Computed properties of PbAuF5 (P-1)

PbAuF5 was built from CaAuF5 (P-1; itself a constructed crystal) by replacing Ca by Pb.

How was it computed?
Structure relaxed by PBEsol in our DFT code. Relaxed separately: the hybrid HSE06 (our DFT code) and the hybrid PBE0+SOC (our DFT code).

Computing times, on virtual CPUs of a shared AMD EPYC server
Method | k-points | One run
PBEsol (our DFT code) | 6×5×4 | 33 s on 1 CPU
MVS (VASP) | 6×5×4 | not given
HSE06 (our DFT code) | 4×3×3 | 56 s on 1 CPU
HSE06 (VASP) | 4×3×3 | not given
PBE0+SOC (our DFT code) | 4×3×3 | 3.4 min on 2 CPUs
One run is the wall time to compute the 7-atom cell from scratch, at fixed geometry with those k-points, plus any analysis of its bands, orbitals and charges, which differs between methods. Semilocal runs correct the energies, forces and stresses of HSE06 (our DFT code), HSE06 (VASP) and PBE0+SOC (our DFT code) for a coarse k-mesh, and a single run's time leaves them out.

The PBE0+SOC k-mesh misses a band edge, which was reached by a step of 0.27 eV along the PBEsol bands. PBE0 is a global hybrid on PBE. PBE0 typically makes a semiconductor's gap 0.5 eV too wide. The HSE06 k-mesh is coarse, which can put its gap about 0.05 eV off.

What does the calculation predict?
Property | PBEsol | HSE06 | PBE0+SOC
Band gap (eV) | 0.75 | 2.30 | 3.08
Formation energy (eV/atom) | −1.592 | −1.660 | n/a
Volume per atom (Å³) | 20.56 | 22.02 | 22.07
Bulk modulus (GPa) | 11 | 10 | 10
Shear modulus (GPa) | 8 | 7 | 7

In PBEsol the gap is nearly direct; the valence edge is mainly F p and Pb s; the conduction edge is mainly Au d and F p. PBEsol in the program VASP has no result, as its relaxation didn't settle in 14 steps. Local-orbital WC in the program SIESTA has no result, as its relaxation didn't settle in 14 steps.

What is known of its stability?
At 0 K, PBEsol finds it unstable, with imaginary vibration at the zone centre (down to 60i cm⁻¹).

Where are the atoms?
The crystal is triclinic (P-1). Its primitive cell in JSON:
{"lattice_angstrom": [[4.6162, 0.1357, -0.1311], [-1.7819, 5.1321, -0.0505], [-1.0834, -0.7425, 6.0589]], "species": ["F", "F", "F", "F", "F", "Pb", "Au"], "fractional": [[0.5, 0.0, 0.0], [0.0749, 0.3696, 0.7824], [0.9251, 0.6304, 0.2176], [0.1933, 0.2739, 0.3729], [0.8067, 0.7261, 0.6271], [0.0, 0.0, 0.0], [0.0, 0.5, 0.5]]}